Relaxed crystal structures

Zr3Zn2O (P4132), relaxed in revTPSS:
{"group": "P4_132", "cell": {"a": 7.247}, "sites": [["Zr", "12d", 0.125, 0.2075, 0.4575], ["Zn", "8c", 0.0709, 0.0709, 0.0709], ["O", "4a", 0.375, 0.375, 0.375]]}
